Relaxed point defects in La3Co (Pnma)

Each is one defect in a periodic cell, named by the atoms that it adds and removes. Nearby atoms may have rearranged, and its site needn't be the most stable one. Unless it was free, the lattice is the bulk crystal's, which may come from another functional.

One interstitial Be atom (BeCo16La48, net moment 6.1 μB), relaxed in r2SCAN with the lattice free:
65
Lattice="-0.023 0.0783 -13.674 -6.9747 -9.9343 -6.786 -7.0985 10.0386 6.7613" pbc="T T T"
Co -7.963 -7.377 -16.753
La -6.003 -5.619 -15.865
La -9.541 -5.537 -14.855
La -7.626 -2.432 -14.507
Co -9.642 -2.423 -13.406
Co -2.543 -2.343 -13.219
La -6.529 -7.45 -12.761
La -4.564 -0.659 -12.566
La -4.534 -4.294 -12.5
La -11.586 -0.552 -12.539
La -8.108 -0.59 -11.471
La -1.033 -0.57 -11.452
La -8.07 -4.261 -11.392
La -10.058 2.627 -11.18
La -3.016 2.585 -11.17
Co -6.138 -2.468 -10.627
Co -8.011 2.556 -9.952
Co -7.947 -7.572 -9.914
La -11.132 -2.399 -9.424
La -4.109 -2.431 -9.437
La -6.053 0.773 -9.155
La -6.118 4.412 -9.158
La -6.041 -5.579 -9.054
La -13.102 0.802 -9.133
La -9.642 0.708 -8.074
La -2.529 0.735 -8.085
La -9.521 -5.646 -7.989
La -9.549 4.283 -7.987
La -7.681 -2.435 -7.733
La -7.502 7.568 -7.646
Co -11.598 2.563 -7.207
Co -4.519 2.617 -7.195
Co -2.569 -2.725 -6.637
Co -9.697 -2.442 -6.505
La -4.649 -0.596 -5.962
La -6.535 2.579 -6.044
La -6.448 -7.404 -5.932
La -11.728 -0.589 -5.731
La -4.601 5.661 -5.69
La -4.576 -4.145 -5.606
La -1.26 -0.796 -4.659
La -8.248 -0.471 -4.732
La -8.143 5.769 -4.623
La -8.087 -4.21 -4.54
La -3.068 2.395 -4.304
La -10.086 2.592 -4.345
Co -6.171 7.488 -3.842
Be -6.074 -2.138 -3.672
Co -4.401 -0.679 -3.468
Co -8.05 2.582 -3.228
La -11.133 -2.352 -2.601
La -3.569 -2.758 -2.337
La -13.081 0.795 -2.292
La -6.069 4.367 -2.285
La -6.084 0.748 -2.214
La -2.524 0.608 -1.272
La -9.551 0.791 -1.188
La -9.574 4.429 -1.233
La -7.641 7.513 -1.009
Co -4.476 2.539 -0.308
Co -11.508 2.775 -0.306
La -6.477 2.49 0.877
La -4.618 5.692 1.12
La -8.025 5.599 2.15
Co -6.231 7.635 3.128
